Relaxed structures: V3Se4

Films of V3Se4 with (0001) faces were cut to different thicknesses. Each has the bulk's composition, and bare surfaces. The in-plane lattice was held at the bulk's, and all atoms relaxed.

V3Se4 (P63/m), relaxed in r2SCAN (VASP):
{"group": "P6_3/m", "cell": {"a": 9.576, "c": 3.357}, "sites": [["Se", "2c", "1/3", "2/3", 0.25], ["Se", "6h", 0.0546, 0.3402, 0.75], ["V", "6h", 0.1072, 0.618, 0.75]]}

V3Se4 (P63/m), relaxed in PBEsol (GPAW):
{"group": "P6_3/m", "cell": {"a": 9.444, "c": 3.313}, "sites": [["Se", "2c", "1/3", "2/3", 0.25], ["Se", "6h", 0.0571, 0.34, 0.75], ["V", "6h", 0.1109, 0.6214, 0.75]]}

The (0001) surface of V3Se4 (P63/m), 5.0 Å film, relaxed in r2SCAN (VASP):
21
Lattice="9.5767 0 0 -4.7884 8.2937 0 0 0 16.3157" pbc="T T F"
Se -1.319 3.348 6.208
Se 2.548 5.477 6.208
Se -1.229 7.762 6.208
Se 4.788 2.765 6.479
V 1.057 3.742 6.959
V -2.077 5.507 6.959
V 1.019 7.339 6.959
Se 7.011 0.69 8.158
V 4.44 0.951 8.158
Se 1.881 1.877 8.158
V 6.533 3.37 8.158
V 3.392 3.973 8.158
Se 0 5.529 8.158
Se 5.474 5.726 8.158
V 1.057 3.742 9.357
V -2.077 5.507 9.357
V 1.019 7.339 9.357
Se 4.788 2.765 9.836
Se -1.319 3.348 10.108
Se 2.548 5.477 10.108
Se -1.229 7.762 10.108

The (0001) surface of V3Se4 (P63/m), 5.0 Å film, relaxed in PBEsol (GPAW):
21
Lattice="9.4434 0 0 -4.7217 8.1782 0 0 0 16.3157" pbc="T T F"
Se -1.318 3.26 6.236
Se 2.558 5.407 6.236
Se -1.24 7.69 6.236
Se 4.722 2.726 6.454
V 1.023 3.696 6.954
V -2.032 5.444 6.954
V 1.009 7.216 6.954
Se 6.894 0.701 8.158
V 4.362 0.982 8.158
Se 1.881 1.858 8.158
V 6.412 3.287 8.158
V 3.391 3.91 8.158
Se 0 5.452 8.158
Se 5.39 5.62 8.158
V 1.023 3.696 9.362
V -2.032 5.444 9.362
V 1.009 7.216 9.362
Se 4.722 2.726 9.862
Se -1.318 3.26 10.079
Se 2.558 5.407 10.079
Se -1.24 7.69 10.079

The (0001) surface of V3Se4 (P63/m), 6.6 Å film, relaxed in r2SCAN (VASP):
28
Lattice="9.5767 0 0 -4.7884 8.2937 0 0 0 17.9735" pbc="T T F"
Se -1.241 3.274 5.992
Se 2.574 5.582 5.992
Se -1.332 7.732 5.992
Se 4.788 2.765 6.228
V 0.862 4.151 6.873
V -1.624 5.471 6.873
V 0.762 6.965 6.873
V 4.169 0.963 7.924
V 6.658 3.129 7.924
V 3.538 4.202 7.924
Se 6.553 0.368 8.205
Se 1.83 2.435 8.205
Se 5.982 5.491 8.205
Se 0 5.529 8.525
Se 4.788 2.765 9.449
Se -1.194 2.802 9.769
Se 2.958 5.859 9.769
Se -1.765 7.926 9.769
V 1.251 4.092 10.049
V -1.87 5.165 10.049
V 0.619 7.331 10.049
V 4.026 1.329 11.1
V 6.413 2.822 11.1
V 3.926 4.142 11.1
Se 0 5.529 11.745
Se 6.121 0.562 11.981
Se 2.215 2.712 11.981
Se 6.03 5.02 11.981

The (0001) surface of V3Se4 (P63/m), 6.6 Å film, relaxed in PBEsol (GPAW):
28
Lattice="9.4434 0 0 -4.7217 8.1782 0 0 0 17.9735" pbc="T T F"
Se -1.176 3.097 6.17
Se 2.627 5.611 6.17
Se -1.451 7.648 6.17
Se 4.722 2.726 6.329
V 0.937 4.092 6.86
V -1.647 5.321 6.86
V 0.71 6.944 6.86
V 4.087 0.953 8.042
V 6.574 3.063 8.042
V 3.504 4.162 8.042
Se 6.497 0.428 8.166
Se 1.844 2.338 8.166
Se 5.824 5.412 8.166
Se 0 5.452 8.453
Se 4.722 2.726 9.521
Se -1.103 2.766 9.807
Se 2.878 5.84 9.807
Se -1.775 7.75 9.807
V 1.218 4.017 9.931
V -1.852 5.115 9.931
V 0.634 7.225 9.931
V 4.012 1.234 11.113
V 6.368 2.858 11.113
V 3.784 4.086 11.113
Se 0 5.452 11.644
Se 6.173 0.53 11.804
Se 2.094 2.567 11.804
Se 5.898 5.081 11.804

The (0001) surface of V3Se4 (P63/m), 8.3 Å film, spin-polarized, relaxed in r2SCAN (VASP):
35
Lattice="9.5767 0 0 -4.7884 8.2937 0 0 0 19.6313" pbc="T T F"
Se -1.417 3.311 5.701
Se 2.63 5.412 5.701
Se -1.213 7.865 5.701
Se 4.788 2.765 6.168
V 0.873 3.844 6.375
V -1.896 5.615 6.375
V 1.023 7.128 6.375
V 4.216 1.005 7.841
V 6.599 3.149 7.841
V 3.55 4.14 7.841
Se 6.717 0.436 7.954
Se 1.808 2.259 7.954
Se 0 5.529 8.043
Se 5.841 5.599 7.954
Se 4.788 2.765 9.816
Se -1.339 3.015 9.816
V 1.127 3.8 9.816
V -2.061 5.418 9.816
Se 2.847 5.627 9.816
V 0.934 7.369 9.816
Se -1.508 7.946 9.816
Se 0 5.529 11.588
Se 6.717 0.436 11.677
Se 1.808 2.259 11.677
Se 5.841 5.599 11.677
V 4.216 1.005 11.79
V 6.599 3.149 11.79
V 3.55 4.14 11.79
V 0.873 3.844 13.256
V -1.896 5.615 13.256
V 1.023 7.128 13.256
Se 4.788 2.765 13.464
Se -1.417 3.311 13.931
Se 2.63 5.412 13.931
Se -1.213 7.865 13.931

The (0001) surface of V3Se4 (P63/m), 8.3 Å film, spin-polarized, relaxed in PBEsol (GPAW):
35
Lattice="9.4434 0 0 -4.7217 8.1782 0 0 0 19.6313" pbc="T T F"
Se -1.301 3.164 6.19
Se 2.632 5.469 6.19
Se -1.331 7.723 6.19
Se 4.722 2.726 6.356
V 0.926 3.93 6.857
V -1.781 5.411 6.857
V 0.855 7.016 6.857
Se 6.637 0.539 8.092
V 4.22 1.048 8.123
Se 1.871 2.161 8.092
V 6.426 3.13 8.123
V 3.52 4 8.123
Se 5.658 5.478 8.092
Se 0 5.452 8.347
Se 4.722 2.726 9.816
Se -1.219 2.909 9.816
V 1.216 3.796 9.816
V -2.042 5.227 9.816
Se 2.812 5.668 9.816
V 0.826 7.334 9.816
Se -1.593 7.779 9.816
Se 0 5.452 11.284
Se 6.637 0.539 11.54
V 4.22 1.048 11.508
Se 1.871 2.161 11.54
V 6.426 3.13 11.508
V 3.52 4 11.508
Se 5.658 5.478 11.54
V 0.926 3.93 12.774
V -1.781 5.411 12.774
V 0.855 7.016 12.774
Se 4.722 2.726 13.276
Se -1.301 3.164 13.441
Se 2.632 5.469 13.441
Se -1.331 7.723 13.441
